Relaxed structures: Ag2TcI6

In Ag2TcI6, one Tc atom in 4 was replaced by Sb, Re or Bi. All runs used one cell of 36 atoms, in which the atoms and the lattice relaxed.

Sb substituting for Tc in Ag2TcI6 (R-3), 1 in 4, relaxed in r2SCAN+rVV10:
{"group": "R-3", "cell": {"a": 14.534, "c": 19.297}, "sites": [["Ag", "6c", 0, 0, 0.3273], ["Ag", "18f", 0.0063, 0.5003, 0.6692], ["I", "18f", 0.0024, 0.6521, 0.0836], ["I", "18f", 0.008, 0.8364, 0.9082], ["I", "18f", 0.0115, 0.1781, 0.4115], ["I", "18f", 0.0135, 0.8301, 0.2524], ["Sb", "3a", 0, 0, 0], ["Tc", "9e", 0, 0.5, 0]]}

Sb substituting for Tc in Ag2TcI6 (R-3), 1 in 4, relaxed in rVV10:
{"group": "R-3", "cell": {"a": 14.824, "c": 19.022}, "sites": [["Ag", "6c", 0, 0, 0.3255], ["Ag", "18f", 0.0045, 0.4993, 0.6704], ["I", "18f", 0.0024, 0.6525, 0.0848], ["I", "18f", 0.0096, 0.8361, 0.9063], ["I", "18f", 0.013, 0.1776, 0.4142], ["I", "18f", 0.0147, 0.8303, 0.2491], ["Sb", "3a", 0, 0, 0], ["Tc", "9e", 0, 0.5, 0]]}

Re substituting for Tc in Ag2TcI6 (R-3), 1 in 4, spin-polarized, relaxed in r2SCAN+rVV10:
{"group": "R-3", "cell": {"a": 14.562, "c": 19.452}, "sites": [["Ag", "6c", 0, 0, 0.3195], ["Ag", "18f", 0.0009, 0.5004, 0.3188], ["I", "18f", 0.0088, 0.8523, 0.9178], ["I", "18f", 0.0088, 0.352, 0.9175], ["I", "18f", 0.01, 0.825, 0.2503], ["I", "18f", 0.0186, 0.1766, 0.4165], ["Re", "3a", 0, 0, 0], ["Tc", "9e", 0, 0.5, 0]]}

Re substituting for Tc in Ag2TcI6 (R-3), 1 in 4, spin-polarized, relaxed in rVV10:
{"group": "R-3", "cell": {"a": 14.792, "c": 19.094}, "sites": [["Ag", "6c", 0, 0, 0.3222], ["Ag", "18f", 0.0018, 0.501, 0.3214], ["I", "18f", 0.0079, 0.3515, 0.9157], ["I", "18f", 0.0082, 0.8521, 0.9158], ["I", "18f", 0.0107, 0.8261, 0.2479], ["I", "18f", 0.0184, 0.1771, 0.4189], ["Re", "3a", 0, 0, 0], ["Tc", "9e", 0, 0.5, 0]]}

Bi substituting for Tc in Ag2TcI6 (R-3), 1 in 4, relaxed in r2SCAN+rVV10:
{"group": "R-3", "cell": {"a": 14.571, "c": 19.33}, "sites": [["Ag", "6c", 0, 0, 0.3262], ["Ag", "18f", 0.0047, 0.4986, 0.6689], ["Bi", "3a", 0, 0, 0], ["I", "18f", 0.0056, 0.6539, 0.0827], ["I", "18f", 0.0107, 0.834, 0.9077], ["I", "18f", 0.0111, 0.1777, 0.4107], ["I", "18f", 0.0162, 0.8323, 0.2512], ["Tc", "9e", 0, 0.5, 0]]}

Bi substituting for Tc in Ag2TcI6 (R-3), 1 in 4, relaxed in rVV10:
{"group": "R-3", "cell": {"a": 14.857, "c": 19.045}, "sites": [["Ag", "6c", 0, 0, 0.3245], ["Ag", "18f", 0.0031, 0.4977, 0.6701], ["Bi", "3a", 0, 0, 0], ["I", "18f", 0.0049, 0.6538, 0.084], ["I", "18f", 0.0119, 0.834, 0.9058], ["I", "18f", 0.0128, 0.1773, 0.4136], ["I", "18f", 0.0168, 0.8319, 0.2482], ["Tc", "9e", 0, 0.5, 0]]}
